Relaxed crystal structures

TlBiP2S6 (P21), relaxed in PBE:
{"group": "P2_1", "cell": {"a": 6.74, "b": 7.643, "c": 10.118, "beta": 92.24}, "sites": [["Tl", "2a", 0.1943, 0, 0.0064], ["Bi", "2a", 0.2921, 0.2666, 0.4867], ["P", "2a", 0.1867, 0.7166, 0.3311], ["P", "2a", 0.2986, 0.4946, 0.2061], ["S", "2a", 0.0751, 0.3026, 0.748], ["S", "2a", 0.0906, 0.3045, 0.2321], ["S", "2a", 0.1534, 0.6036, 0.5161], ["S", "2a", 0.33, 0.5778, 0.0222], ["S", "2a", 0.4055, 0.9058, 0.3317], ["S", "2a", 0.4494, 0.9191, 0.6851]]}

NaBiSe2 (Fd-3m), relaxed in PBE:
{"group": "Fd-3m", "origin": 2, "cell": {"a": 12.076}, "sites": [["Na", "16c", 0, 0, 0], ["Bi", "16d", 0.5, 0.5, 0.5], ["Se", "32e", 0.2532, 0.2532, 0.2532]]}

NaBi3S5 (C2/m), relaxed in PBE:
{"group": "C2/m", "cell": {"a": 13.72, "b": 4.061, "c": 17.102, "beta": 96.37}, "sites": [["Na", "2a", 0, 0, 0], ["Na", "2d", 0, 0.5, 0.5], ["Bi", "4i", 0.7445, 0, 0.1095], ["Bi", "4i", 0.4862, 0, 0.2136], ["Bi", "4i", 0.2182, 0, 0.3947], ["S", "4i", 0.3621, 0, 0.0536], ["S", "4i", 0.113, 0, 0.1528], ["S", "4i", 0.8606, 0, 0.2513], ["S", "4i", 0.5809, 0, 0.3585], ["S", "4i", 0.1526, 0, 0.5316]]}

KBiP2Se6 (P21), relaxed in PBE:
{"group": "P2_1", "cell": {"a": 7.071, "b": 7.831, "c": 10.589, "beta": 92.42}, "sites": [["K", "2a", 0.2001, 0, 0.0035], ["Bi", "2a", 0.2921, 0.244, 0.4842], ["P", "2a", 0.1878, 0.7033, 0.3281], ["P", "2a", 0.2917, 0.4842, 0.2069], ["Se", "2a", 0.0809, 0.2981, 0.754], ["Se", "2a", 0.0793, 0.2823, 0.2336], ["Se", "2a", 0.1491, 0.5841, 0.5196], ["Se", "2a", 0.321, 0.5699, 0.0159], ["Se", "2a", 0.4194, 0.8975, 0.3289], ["Se", "2a", 0.447, 0.8982, 0.6835]]}

NaBiS2 (I41/amd), relaxed in PBE:
{"group": "I4_1/amd", "origin": 1, "cell": {"a": 5.691, "c": 11.847}, "sites": [["Na", "4a", 0, 0, 0], ["Bi", "4b", 0, 0, 0.5], ["S", "8e", 0, 0, 0.2609]]}
